Relaxed structures from a DFT study of these cases:
- H2 adsorbed on β-Si3N4(0001) with 6.0 OH and 6.0 NH per nm², carrying the product of O-H* + MoO2Br2 → O-MoO2Br* + HBr
- the reaction MoO2Br* + H2 → MoHO2* + HBr on β-Si3N4(0001) with 6.0 OH and 6.0 NH per nm², carrying the product of O-H* + MoO2Br2 → O-MoO2Br* + HBr
- the reaction MoO2Br* + H2 → MoHOBr(OH)* on β-Si3N4(0001) with 6.0 OH and 6.0 NH per nm², carrying the product of O-H* + MoO2Br2 → O-MoO2Br* + HBr

They can include metastable forms and reference structures, such as a clean host or a free molecule. Learned potentials proposed many of the starting structures, and made any amorphous part.

A slab (BrH37MoN60O11Si45), relaxed in r2SCAN+rVV10 with the first 60 atoms held:
155
Lattice="13.1581 0 0 -6.5791 11.3953 0 0 0 27.5" pbc="T T F"
H 10.907 0.976 6
H 6.859 1.361 6
H 1.971 1.461 6
H 4.328 4.775 6
H 0.28 5.159 6
H 8.55 5.26 6
H -2.251 8.573 6
H 6.859 8.958 6
H 1.971 9.058 6
H 4.546 1.866 6.36
H -0.657 2.727 6.36
H 9.269 3.005 6.359
H -2.033 5.664 6.36
H 5.922 6.525 6.36
H 2.689 6.803 6.359
H 4.546 9.463 6.36
H -0.657 10.323 6.36
H -3.89 10.602 6.359
N 8.772 0 7.197
Si 10.487 0.212 7.197
Si 7.731 1.379 7.197
Si 1.52 2.207 7.197
N -0.203 2.392 7.197
N 4.609 2.426 7.197
N 8.752 2.779 7.197
N 2.193 3.798 7.197
Si 3.908 4.011 7.197
Si 1.152 5.177 7.197
Si 8.099 6.006 7.197
N -1.97 6.225 7.197
N 6.376 6.191 7.197
N 2.173 6.577 7.197
N -4.386 7.597 7.197
Si -2.672 7.809 7.197
Si 7.731 8.975 7.197
Si 1.52 9.804 7.197
N -0.203 9.989 7.197
N 4.609 10.023 7.197
N -4.406 10.375 7.197
N 4.386 0 8.649
N 10.985 1.02 8.649
N 1.97 1.372 8.649
N 6.783 1.406 8.649
Si 5.059 1.591 8.649
Si -1.152 2.42 8.649
Si 9.251 3.586 8.649
N -2.193 3.799 8.649
N 4.406 4.818 8.649
N 0.203 5.205 8.649
N 8.549 5.171 8.649
Si -1.52 5.389 8.649
Si 5.427 6.218 8.649
Si 2.672 7.384 8.649
N 4.386 7.597 8.649
N -2.173 8.617 8.649
N 1.97 8.969 8.649
N 6.782 9.003 8.649
Si 5.059 9.188 8.649
Si -1.152 10.017 8.649
Si -3.908 11.183 8.649
N 8.77 0.002 10.105
Si 10.487 0.2 10.097
Si 7.739 1.389 10.098
Si 1.508 2.214 10.091
N -0.219 2.392 10.103
N 4.61 2.408 10.099
N 8.766 2.79 10.098
N 2.192 3.802 10.12
Si 3.914 3.997 10.096
Si 1.161 5.195 10.099
Si 8.084 6.004 10.097
N -1.966 6.206 10.103
N 6.359 6.195 10.099
N 2.189 6.59 10.1
N 8.77 7.594 10.116
Si -2.669 7.795 10.1
Si 7.737 8.982 10.095
Si 1.507 9.808 10.096
N -0.222 9.989 10.102
N 4.619 10.011 10.101
N -4.403 10.391 10.098
N 10.976 1.004 11.546
N 1.971 1.389 11.547
N 6.793 1.422 11.544
N 4.416 4.801 11.543
N 8.524 5.166 11.546
N 1.977 8.986 11.535
N 6.795 9.003 11.542
Si 5.076 1.577 11.559
Si -1.164 2.394 11.569
Si 9.247 3.594 11.564
N 0.219 5.231 11.551
Si -1.501 5.386 11.569
Si 5.415 6.212 11.56
Si 2.67 7.412 11.56
N -2.188 8.599 11.554
Si 5.078 9.196 11.571
Si -1.162 9.995 11.571
Si -3.919 11.194 11.561
N -2.188 3.795 11.674
N 4.39 7.603 11.67
N -2.201 11.388 11.666
N 4.57 2.458 12.95
N -0.148 9.955 12.932
Si 10.458 0.229 13.014
Si 7.717 1.34 13.016
Si 1.544 2.257 12.967
N -0.142 2.387 12.953
N 8.748 2.723 12.964
Si 3.901 4.032 13.007
Si 1.146 5.176 13.018
Si 8.112 6.001 13.01
N 6.408 6.205 12.972
N -2.006 6.252 12.977
N 2.174 6.544 12.963
Si -2.696 7.824 13.012
Si 7.721 8.941 13.005
Si 1.537 9.807 13.007
N 4.595 10.071 12.975
N -4.449 10.336 12.952
N 2.201 3.822 13.137
N 8.766 7.581 13.132
N 2.184 11.388 13.105
H 9.508 2.642 13.639
H -2.473 5.626 13.634
H 2.929 6.48 13.644
H 6.111 6.927 13.629
H 4.237 1.835 13.678
H -0.548 2.916 13.718
H 4.196 9.448 13.675
H -3.728 10.345 13.667
H -0.625 10.138 13.807
H 8.454 4.223 14.234
H 5.271 5.205 14.236
O 10.84 1.128 14.323
O 2.086 1.465 14.343
O 4.36 4.878 14.327
O 0.186 5.135 14.337
O 8.636 5.175 14.318
H -0.541 5.775 14.266
H 1.823 8.071 14.305
O -2.221 8.719 14.308
O 6.777 8.83 14.334
O 2.068 9.007 14.329
O 6.78 1.339 14.35
H 6.128 2.05 14.353
H 6.195 9.584 14.49
H 11.662 0.894 14.777
H -2.817 8.707 15.065
O 13.077 0.014 15.598
Mo 1.532 0.505 15.808
O -4.072 10.536 16.009
H 4.589 2.73 16.128
H 4.931 2.09 16.299
Br 1.646 1.873 17.763

A slab (BrH35MoN60O11Si45), relaxed in r2SCAN+rVV10 with the first 60 atoms held:
153
Lattice="13.1581 0 0 -6.5791 11.3953 0 0 0 27.5" pbc="T T F"
H 10.907 0.976 6
H 6.859 1.361 6
H 1.971 1.461 6
H 4.328 4.775 6
H 0.28 5.159 6
H 8.55 5.26 6
H -2.251 8.573 6
H 6.859 8.958 6
H 1.971 9.058 6
H 4.546 1.866 6.36
H -0.657 2.727 6.36
H 9.268 3.005 6.359
H -2.033 5.664 6.36
H 5.922 6.525 6.36
H 2.69 6.803 6.359
H 4.546 9.463 6.36
H -0.657 10.323 6.36
H -3.89 10.602 6.359
N 8.772 0 7.197
Si 10.487 0.212 7.197
Si 7.731 1.378 7.197
Si 1.52 2.207 7.197
N -0.203 2.392 7.197
N 4.609 2.426 7.197
N 8.752 2.779 7.197
N 2.193 3.798 7.197
Si 3.908 4.011 7.197
Si 1.152 5.177 7.197
Si 8.099 6.006 7.197
N -1.97 6.225 7.197
N 6.376 6.19 7.197
N 2.173 6.577 7.197
N -4.386 7.597 7.197
Si -2.672 7.809 7.197
Si 7.731 8.975 7.197
Si 1.52 9.804 7.197
N -0.203 9.989 7.197
N 4.609 10.023 7.197
N -4.406 10.375 7.197
N 4.386 0 8.649
N 10.985 1.02 8.649
N 1.97 1.372 8.649
N 6.782 1.406 8.649
Si 5.059 1.591 8.649
Si -1.152 2.42 8.649
Si 9.251 3.586 8.649
N -2.193 3.798 8.649
N 4.406 4.818 8.649
N 0.203 5.205 8.649
N 8.549 5.171 8.649
Si -1.52 5.39 8.649
Si 5.427 6.218 8.649
Si 2.672 7.384 8.649
N 4.386 7.597 8.649
N -2.173 8.617 8.649
N 1.97 8.969 8.649
N 6.782 9.003 8.649
Si 5.059 9.188 8.649
Si -1.152 10.017 8.649
Si -3.908 11.183 8.649
Si 10.487 0.199 10.097
Si 7.739 1.39 10.095
Si 1.508 2.213 10.094
N -0.218 2.388 10.103
N 4.609 2.41 10.098
N 8.764 2.79 10.098
N 2.193 3.802 10.119
Si 3.913 4.001 10.097
Si 1.16 5.194 10.099
Si 8.085 6.008 10.098
N -1.967 6.203 10.1
N 6.359 6.199 10.099
N 2.191 6.59 10.101
N -4.385 7.597 10.117
Si -2.665 7.793 10.098
Si 7.738 8.985 10.1
Si 1.502 9.806 10.097
N -0.224 9.995 10.101
N 4.617 10.009 10.104
N -4.399 10.392 10.102
N 2.189 11.394 10.11
N 10.969 1.004 11.547
N 1.974 1.39 11.55
N 6.792 1.429 11.542
N 4.42 4.803 11.544
N 0.219 5.231 11.549
N 8.523 5.17 11.547
N -2.162 8.588 11.548
N 1.938 8.971 11.545
Si 5.075 1.586 11.557
Si -1.166 2.391 11.568
Si 9.246 3.6 11.563
Si -1.502 5.378 11.564
Si 5.418 6.216 11.563
Si 2.668 7.408 11.565
N 6.8 9.011 11.551
Si 5.083 9.2 11.577
Si -1.168 9.999 11.565
Si -3.918 11.195 11.571
N 4.383 -0.001 11.67
N 10.968 3.79 11.665
N 4.388 7.608 11.672
N -0.145 2.388 12.949
Si 10.453 0.234 13.016
Si 7.723 1.357 13.006
Si 1.54 2.252 12.975
N 4.569 2.457 12.958
N 8.747 2.734 12.968
Si 3.897 4.037 13.009
Si 1.142 5.17 13.018
Si 8.118 6.011 13.014
N -2.013 6.234 12.966
N 6.413 6.216 12.97
N 2.175 6.541 12.97
Si -2.686 7.812 13.014
Si 7.734 8.948 13.016
Si 1.533 9.811 13.011
N -0.173 10.007 12.972
N 4.584 10.075 12.974
N -4.423 10.33 12.962
N 2.2 3.82 13.128
N -4.381 7.588 13.134
N 2.173 11.392 13.105
H 9.506 2.655 13.644
H -2.469 5.614 13.635
H 2.937 6.457 13.642
H 6.11 6.927 13.635
H -0.476 10.72 13.635
H 4.167 1.832 13.651
H -0.561 2.89 13.726
H 4.213 9.452 13.689
H -3.704 10.325 13.682
H -1.294 8.979 14.223
O 10.819 1.15 14.314
O 6.748 1.318 14.318
O 2.067 1.45 14.339
H 6.06 1.998 14.275
H 8.441 4.236 14.254
O 4.354 4.886 14.325
O 0.187 5.124 14.337
H 5.269 5.203 14.251
O 8.636 5.183 14.322
H -0.546 5.756 14.284
H 1.861 8.052 14.272
O -2.206 8.66 14.321
O 6.785 8.857 14.343
O 2.057 9 14.326
H 6.238 9.634 14.513
H 11.591 0.886 14.839
O 12.996 0.105 15.624
Mo 1.41 0.701 15.898
Br -3.726 10.378 16.71
O 1.28 1.902 17.058

A slab (BrH35MoN60O11Si45), relaxed in r2SCAN+rVV10 with the first 60 atoms held:
153
Lattice="13.1581 0 0 -6.5791 11.3953 0 0 0 27.5" pbc="T T F"
H 10.907 0.976 6
H 6.859 1.361 6
H 1.971 1.461 6
H 4.328 4.775 6
H 0.28 5.159 6
H 8.55 5.26 6
H -2.251 8.573 6
H 6.859 8.958 6
H 1.971 9.058 6
H 4.546 1.866 6.36
H -0.657 2.727 6.36
H 9.269 3.005 6.359
H -2.033 5.664 6.36
H 5.922 6.525 6.36
H 2.689 6.803 6.359
H 4.546 9.463 6.36
H -0.657 10.323 6.36
H -3.89 10.602 6.359
N 8.772 0 7.197
Si 10.487 0.212 7.197
Si 7.731 1.379 7.197
Si 1.52 2.207 7.197
N -0.203 2.392 7.197
N 4.609 2.426 7.197
N 8.752 2.779 7.197
N 2.193 3.798 7.197
Si 3.908 4.011 7.197
Si 1.152 5.177 7.197
Si 8.099 6.006 7.197
N -1.97 6.225 7.197
N 6.376 6.191 7.197
N 2.173 6.577 7.197
N -4.386 7.597 7.197
Si -2.672 7.809 7.197
Si 7.731 8.975 7.197
Si 1.52 9.804 7.197
N -0.203 9.989 7.197
N 4.609 10.023 7.197
N -4.406 10.375 7.197
N 4.386 0 8.649
N 10.985 1.02 8.649
N 1.97 1.372 8.649
N 6.783 1.406 8.649
Si 5.059 1.591 8.649
Si -1.152 2.42 8.649
Si 9.251 3.586 8.649
N -2.193 3.799 8.649
N 4.406 4.818 8.649
N 0.203 5.205 8.649
N 8.549 5.171 8.649
Si -1.52 5.389 8.649
Si 5.427 6.218 8.649
Si 2.672 7.384 8.649
N 4.386 7.597 8.649
N -2.173 8.617 8.649
N 1.97 8.969 8.649
N 6.782 9.003 8.649
Si 5.059 9.188 8.649
Si -1.152 10.017 8.649
Si -3.908 11.183 8.649
N 8.769 0.002 10.107
Si 10.487 0.2 10.097
Si 7.739 1.39 10.098
Si 1.508 2.215 10.091
N -0.218 2.392 10.103
N 4.611 2.408 10.099
N 8.767 2.79 10.098
N 2.193 3.803 10.12
Si 3.915 3.997 10.096
Si 1.16 5.194 10.099
Si 8.084 6.004 10.098
N -1.965 6.206 10.103
N 6.359 6.194 10.099
N 2.189 6.59 10.1
N 8.77 7.594 10.117
Si -2.669 7.795 10.1
Si 7.737 8.983 10.095
Si 1.507 9.808 10.096
N -0.222 9.989 10.103
N 4.618 10.01 10.101
N -4.403 10.39 10.096
N 10.978 1.002 11.548
N 1.974 1.389 11.544
N 6.794 1.423 11.545
N 4.417 4.799 11.544
N 8.525 5.167 11.547
N 1.978 8.986 11.536
N 6.793 9.006 11.541
Si 5.078 1.577 11.559
Si -1.163 2.393 11.57
Si 9.248 3.594 11.565
N 0.22 5.229 11.551
Si -1.501 5.386 11.57
Si 5.416 6.21 11.561
Si 2.669 7.411 11.561
N -2.188 8.598 11.555
Si 5.076 9.194 11.57
Si -1.162 9.994 11.571
Si -3.917 11.194 11.558
N -2.187 3.795 11.675
N 4.39 7.602 11.67
N -2.2 11.388 11.664
N -0.149 9.955 12.933
N -4.444 10.332 12.944
Si 10.46 0.229 13.017
Si 7.717 1.341 13.018
Si 1.545 2.253 12.966
N -0.14 2.383 12.953
N 4.572 2.456 12.954
N 8.75 2.723 12.964
Si 3.902 4.032 13.01
Si 1.146 5.173 13.018
Si 8.113 6.002 13.011
N 6.408 6.204 12.972
N -2.007 6.253 12.977
N 2.174 6.542 12.964
Si -2.697 7.825 13.014
Si 7.721 8.943 13.003
Si 1.536 9.808 13.007
N 4.59 10.063 12.982
N 2.202 3.818 13.138
N 8.764 7.583 13.139
N 2.185 11.389 13.108
H 9.509 2.644 13.64
H -2.47 5.627 13.636
H 2.931 6.475 13.643
H 6.114 6.929 13.627
H 4.209 1.828 13.664
H -0.548 2.904 13.723
H 4.142 9.44 13.653
H -3.731 10.352 13.666
H -0.628 10.127 13.809
H 8.456 4.223 14.234
H 5.271 5.206 14.238
O 10.845 1.126 14.325
O 2.094 1.449 14.332
O 6.774 1.351 14.348
H 6.103 2.045 14.31
O 4.36 4.878 14.328
O 0.187 5.133 14.337
O 8.638 5.174 14.318
H -0.537 5.775 14.27
H 1.831 8.069 14.302
O -2.219 8.716 14.311
O 6.766 8.853 14.326
O 2.072 9.006 14.326
H 6.107 9.558 14.377
H 11.658 0.892 14.794
H -2.83 8.734 15.056
O 13.081 0.088 15.671
Mo 1.563 0.5 15.814
O -4.092 10.488 15.968
Br 1.862 1.857 17.757

A slab (H36MoN60O11Si45), relaxed in r2SCAN+rVV10 with the first 60 atoms held:
153
Lattice="13.1581 0 0 -6.5791 11.3953 0 0 0 27.5" pbc="T T F"
H 10.907 0.976 6
H 6.859 1.361 6
H 1.971 1.461 6
H 4.328 4.775 6
H 0.28 5.159 6
H 8.55 5.26 6
H -2.251 8.573 6
H 6.859 8.958 6
H 1.971 9.058 6
H 4.546 1.866 6.36
H -0.657 2.727 6.36
H 9.268 3.005 6.359
H -2.033 5.664 6.36
H 5.922 6.525 6.36
H 2.69 6.803 6.359
H 4.546 9.463 6.36
H -0.657 10.323 6.36
H -3.89 10.602 6.359
N 8.772 0 7.197
Si 10.487 0.212 7.197
Si 7.731 1.378 7.197
Si 1.52 2.207 7.197
N -0.203 2.392 7.197
N 4.609 2.426 7.197
N 8.752 2.779 7.197
N 2.193 3.798 7.197
Si 3.908 4.011 7.197
Si 1.152 5.177 7.197
Si 8.099 6.006 7.197
N -1.97 6.225 7.197
N 6.376 6.19 7.197
N 2.173 6.577 7.197
N -4.386 7.597 7.197
Si -2.672 7.809 7.197
Si 7.731 8.975 7.197
Si 1.52 9.804 7.197
N -0.203 9.989 7.197
N 4.609 10.023 7.197
N -4.406 10.375 7.197
N 4.386 0 8.649
N 10.985 1.02 8.649
N 1.97 1.372 8.649
N 6.782 1.406 8.649
Si 5.059 1.591 8.649
Si -1.152 2.42 8.649
Si 9.251 3.586 8.649
N -2.193 3.798 8.649
N 4.406 4.818 8.649
N 0.203 5.205 8.649
N 8.549 5.171 8.649
Si -1.52 5.39 8.649
Si 5.427 6.218 8.649
Si 2.672 7.384 8.649
N 4.386 7.597 8.649
N -2.173 8.617 8.649
N 1.97 8.969 8.649
N 6.782 9.003 8.649
Si 5.059 9.188 8.649
Si -1.152 10.017 8.649
Si -3.908 11.183 8.649
N 8.768 -0.001 10.109
Si 10.487 0.201 10.098
Si 7.739 1.389 10.096
Si 1.508 2.212 10.094
N -0.218 2.388 10.104
N 4.609 2.409 10.098
N 8.765 2.789 10.099
N 2.192 3.801 10.117
Si 3.913 4 10.096
Si 1.161 5.193 10.099
Si 8.086 6.007 10.097
N -1.967 6.204 10.102
N 6.361 6.2 10.097
N 2.191 6.59 10.101
N -4.385 7.597 10.115
Si -2.665 7.793 10.097
Si 7.739 8.986 10.097
Si 1.502 9.807 10.096
N -0.225 9.996 10.102
N 4.616 10.01 10.102
N -4.398 10.393 10.107
N 10.97 1.004 11.548
N 1.972 1.389 11.549
N 6.791 1.426 11.542
N 4.42 4.805 11.54
N 0.22 5.233 11.548
N 8.528 5.169 11.544
N -2.167 8.592 11.547
N 1.939 8.971 11.544
N 6.798 9.016 11.546
Si 5.073 1.587 11.56
Si -1.161 2.39 11.573
Si 9.25 3.598 11.563
Si -1.5 5.379 11.566
Si 5.419 6.215 11.56
Si 2.668 7.408 11.564
Si 5.078 9.199 11.574
Si -1.168 10 11.566
Si -3.924 11.198 11.577
N -2.187 3.79 11.669
N 4.389 7.607 11.669
N -2.201 11.392 11.68
Si 10.454 0.233 13.017
Si 7.723 1.356 13.006
Si 1.551 2.258 12.979
N -0.136 2.383 12.951
N 4.574 2.465 12.958
N 8.748 2.733 12.968
Si 3.9 4.043 13.007
Si 1.144 5.174 13.018
Si 8.121 6.007 13.009
N -2.004 6.24 12.972
N 6.417 6.21 12.965
N 2.173 6.547 12.97
Si -2.685 7.812 13.011
Si 7.724 8.934 13.009
Si 1.534 9.811 13.01
N -0.173 10.003 12.973
N 4.579 10.07 12.972
N -4.436 10.336 12.993
N 2.204 3.829 13.118
N -4.38 7.587 13.122
N 2.174 11.392 13.105
H 9.505 2.655 13.647
H -2.458 5.62 13.642
H 2.936 6.461 13.641
H 6.113 6.918 13.633
H -3.645 10.221 13.627
H -0.473 10.719 13.634
H 4.168 1.846 13.653
H -0.561 2.859 13.74
H 4.19 9.447 13.677
H -1.321 8.998 14.24
O 10.836 1.142 14.315
O 6.749 1.314 14.319
O 2.123 1.463 14.32
H 6.065 1.998 14.285
H 8.445 4.241 14.262
O 4.352 4.895 14.322
O 0.193 5.125 14.339
H 5.27 5.204 14.259
O 8.644 5.188 14.32
H -0.536 5.761 14.294
H 1.865 8.052 14.272
O -2.239 8.689 14.314
O 6.761 8.81 14.321
O 2.061 9.001 14.324
H 6.185 9.567 14.489
H 11.601 0.848 14.837
O 6.421 11.386 15.558
Mo 1.507 0.343 15.665
H -4.192 10.285 15.879
O 1.783 1.082 17.141

A slab (BrH37MoN60O11Si45), relaxed in r2SCAN+rVV10 with the first 60 atoms held:
155
Lattice="13.1581 0 0 -6.5791 11.3953 0 0 0 27.5" pbc="T T F"
H 10.907 0.976 6
H 6.859 1.361 6
H 1.971 1.461 6
H 4.328 4.775 6
H 0.28 5.159 6
H 8.55 5.26 6
H -2.251 8.573 6
H 6.859 8.958 6
H 1.971 9.058 6
H 4.546 1.866 6.36
H -0.657 2.727 6.36
H 9.269 3.005 6.359
H -2.033 5.664 6.36
H 5.922 6.525 6.36
H 2.689 6.803 6.359
H 4.546 9.463 6.36
H -0.657 10.323 6.36
H -3.89 10.602 6.359
N 8.772 0 7.197
Si 10.487 0.212 7.197
Si 7.731 1.379 7.197
Si 1.52 2.207 7.197
N -0.203 2.392 7.197
N 4.609 2.426 7.197
N 8.752 2.779 7.197
N 2.193 3.798 7.197
Si 3.908 4.011 7.197
Si 1.152 5.177 7.197
Si 8.099 6.006 7.197
N -1.97 6.225 7.197
N 6.376 6.191 7.197
N 2.173 6.577 7.197
N -4.386 7.597 7.197
Si -2.672 7.809 7.197
Si 7.731 8.975 7.197
Si 1.52 9.804 7.197
N -0.203 9.989 7.197
N 4.609 10.023 7.197
N -4.406 10.375 7.197
N 4.386 0 8.649
N 10.985 1.02 8.649
N 1.97 1.372 8.649
N 6.783 1.406 8.649
Si 5.059 1.591 8.649
Si -1.152 2.42 8.649
Si 9.251 3.586 8.649
N -2.193 3.799 8.649
N 4.406 4.818 8.649
N 0.203 5.205 8.649
N 8.549 5.171 8.649
Si -1.52 5.389 8.649
Si 5.427 6.218 8.649
Si 2.672 7.384 8.649
N 4.386 7.597 8.649
N -2.173 8.617 8.649
N 1.97 8.969 8.649
N 6.782 9.003 8.649
Si 5.059 9.188 8.649
Si -1.152 10.017 8.649
Si -3.908 11.183 8.649
N 8.772 0.001 10.109
Si 10.49 0.2 10.098
Si 7.737 1.386 10.099
Si 1.509 2.214 10.092
N -0.219 2.389 10.103
N 4.61 2.411 10.101
N 8.762 2.789 10.099
N 2.19 3.802 10.115
Si 3.911 4.002 10.096
Si 1.161 5.195 10.098
Si 8.083 6.004 10.097
N -1.969 6.204 10.102
N 6.359 6.196 10.098
N 2.188 6.592 10.099
N 8.77 7.594 10.118
Si -2.67 7.793 10.097
Si 7.738 8.985 10.097
Si 1.512 9.807 10.094
N -0.217 9.987 10.1
N 4.623 10.012 10.103
N -4.402 10.39 10.098
N 10.977 1.003 11.55
N 1.98 1.391 11.544
N 6.79 1.403 11.549
N 4.389 4.824 11.535
N 0.218 5.234 11.548
N 8.525 5.166 11.547
N 1.989 8.986 11.531
Si 5.069 1.581 11.565
Si -1.157 2.392 11.572
Si 9.245 3.592 11.564
Si -1.501 5.378 11.564
Si 5.412 6.212 11.558
Si 2.676 7.409 11.559
N -2.184 8.594 11.552
N 6.801 9.01 11.55
Si 5.084 9.199 11.574
Si -1.161 9.995 11.563
Si -3.91 11.198 11.561
N -2.195 11.384 11.647
N 10.968 3.789 11.674
N 4.395 7.609 11.671
N -0.128 2.389 12.947
N 4.583 2.477 12.931
N -0.15 9.943 12.928
Si 10.462 0.23 13.015
Si 7.715 1.335 13.004
Si 1.566 2.258 12.971
N 8.739 2.718 12.964
Si 3.909 4.032 13.007
Si 1.148 5.177 13.015
Si 8.108 6.001 13.01
N -2.013 6.239 12.971
N 6.408 6.206 12.966
N 2.172 6.553 12.967
Si -2.695 7.811 12.999
Si 7.733 8.95 13.01
Si 1.537 9.797 12.998
N 4.601 10.072 12.983
N -4.426 10.333 12.952
N 2.206 3.83 13.126
N 8.768 7.58 13.142
N 2.184 11.38 13.11
H 9.502 2.641 13.636
H -2.483 5.612 13.624
H 2.936 6.467 13.636
H 6.098 6.909 13.635
H -0.532 2.915 13.716
H 4.196 9.446 13.678
H -3.716 10.376 13.676
H 4.845 2.042 13.809
H -0.658 9.955 13.804
H 8.425 4.225 14.24
H -0.549 5.77 14.25
O 10.818 1.138 14.325
O 6.731 1.364 14.326
O 4.36 4.872 14.331
O 0.184 5.138 14.33
H 5.284 5.161 14.272
O 8.629 5.172 14.319
H 1.838 8.058 14.284
O -2.198 8.69 14.305
O 2.045 9.004 14.335
O 2.05 1.448 14.352
O 6.803 8.873 14.354
H 6.204 9.623 14.466
H 11.617 0.902 14.819
H 7.057 0.826 15.051
H -2.761 8.584 15.079
O 13.009 0.124 15.667
Mo 1.415 0.743 15.918
Br -3.694 10.456 16.836
O 1.272 1.972 17.049
H 1.647 5.79 21.326
H 2.156 5.352 21.64

A slab (BrH37MoN60O11Si45), relaxed in r2SCAN+rVV10 with the first 60 atoms held:
155
Lattice="13.1581 0 0 -6.5791 11.3953 0 0 0 27.5" pbc="T T F"
H 10.907 0.976 6
H 6.859 1.361 6
H 1.971 1.461 6
H 4.328 4.775 6
H 0.28 5.159 6
H 8.55 5.26 6
H -2.251 8.573 6
H 6.859 8.958 6
H 1.971 9.058 6
H 4.546 1.866 6.36
H -0.657 2.727 6.36
H 9.269 3.005 6.359
H -2.033 5.664 6.36
H 5.922 6.525 6.36
H 2.689 6.803 6.359
H 4.546 9.463 6.36
H -0.657 10.323 6.36
H -3.89 10.602 6.359
N 8.772 0 7.197
Si 10.487 0.212 7.197
Si 7.731 1.379 7.197
Si 1.52 2.207 7.197
N -0.203 2.392 7.197
N 4.609 2.426 7.197
N 8.752 2.779 7.197
N 2.193 3.798 7.197
Si 3.908 4.011 7.197
Si 1.152 5.177 7.197
Si 8.099 6.006 7.197
N -1.97 6.225 7.197
N 6.376 6.191 7.197
N 2.173 6.577 7.197
N -4.386 7.597 7.197
Si -2.672 7.809 7.197
Si 7.731 8.975 7.197
Si 1.52 9.804 7.197
N -0.203 9.989 7.197
N 4.609 10.023 7.197
N -4.406 10.375 7.197
N 4.386 0 8.649
N 10.985 1.02 8.649
N 1.97 1.372 8.649
N 6.783 1.406 8.649
Si 5.059 1.591 8.649
Si -1.152 2.42 8.649
Si 9.251 3.586 8.649
N -2.193 3.799 8.649
N 4.406 4.818 8.649
N 0.203 5.205 8.649
N 8.549 5.171 8.649
Si -1.52 5.389 8.649
Si 5.427 6.218 8.649
Si 2.672 7.384 8.649
N 4.386 7.597 8.649
N -2.173 8.617 8.649
N 1.97 8.969 8.649
N 6.782 9.003 8.649
Si 5.059 9.188 8.649
Si -1.152 10.017 8.649
Si -3.908 11.183 8.649
N 8.772 0.001 10.107
Si 10.49 0.2 10.098
Si 7.737 1.386 10.099
Si 1.509 2.214 10.092
N -0.219 2.388 10.103
N 4.61 2.412 10.101
N 8.761 2.789 10.099
N 2.189 3.802 10.115
Si 3.911 4.002 10.096
Si 1.161 5.194 10.098
Si 8.083 6.004 10.098
N -1.968 6.204 10.102
N 6.359 6.195 10.098
N 2.188 6.592 10.098
N 8.77 7.594 10.119
Si -2.67 7.793 10.098
Si 7.738 8.985 10.097
Si 1.511 9.807 10.093
N -0.217 9.986 10.1
N 4.624 10.012 10.103
N -4.402 10.391 10.098
N 1.98 1.392 11.545
N 6.791 1.402 11.549
N 4.389 4.823 11.535
N 0.219 5.235 11.549
N 8.525 5.167 11.548
N 1.989 8.986 11.53
N 6.802 9.011 11.55
N 10.978 1 11.551
Si 5.07 1.581 11.565
Si -1.158 2.392 11.574
Si 9.244 3.593 11.565
Si -1.502 5.378 11.565
Si 5.412 6.21 11.558
Si 2.677 7.409 11.556
N -2.185 8.593 11.553
Si 5.084 9.197 11.573
Si -1.163 9.994 11.563
Si -3.91 11.199 11.56
N -2.195 11.384 11.645
N 10.968 3.788 11.674
N 4.396 7.608 11.668
N -0.13 2.388 12.949
N 4.585 2.477 12.931
N -0.151 9.941 12.929
N -4.425 10.333 12.949
Si 10.46 0.225 13.015
Si 7.715 1.333 13.004
Si 1.564 2.257 12.972
N 8.74 2.717 12.964
Si 3.908 4.031 13.008
Si 1.15 5.179 13.014
Si 8.108 6.001 13.012
N -2.014 6.238 12.972
N 6.407 6.206 12.966
N 2.177 6.553 12.965
Si -2.696 7.811 13.001
Si 7.733 8.952 13.011
Si 1.534 9.795 12.997
N 4.598 10.065 12.986
N 2.205 3.83 13.128
N 8.766 7.581 13.148
N 2.183 11.377 13.109
H 9.503 2.64 13.635
H -2.481 5.61 13.627
H 2.942 6.465 13.632
H 6.098 6.912 13.634
H -0.542 2.897 13.727
H 4.167 9.438 13.664
H -3.724 10.388 13.681
H 4.845 2.04 13.809
H -0.66 9.951 13.805
H 8.424 4.226 14.244
H -0.547 5.781 14.241
O 10.812 1.128 14.328
O 6.732 1.363 14.326
O 4.36 4.872 14.331
O 0.191 5.157 14.332
H 5.284 5.162 14.27
O 8.628 5.172 14.321
H 1.841 8.054 14.279
O -2.197 8.688 14.307
O 6.795 8.888 14.349
O 2.046 9.001 14.331
O 2.05 1.444 14.35
H 6.147 9.605 14.397
H 11.617 0.911 14.822
H 7.056 0.82 15.05
H -2.76 8.584 15.081
O 13 0.195 15.718
Mo 1.423 0.775 15.937
H -1.831 3.24 15.929
H -1.24 3.694 15.941
Br -3.711 10.461 16.843
O 1.333 2.021 17.055
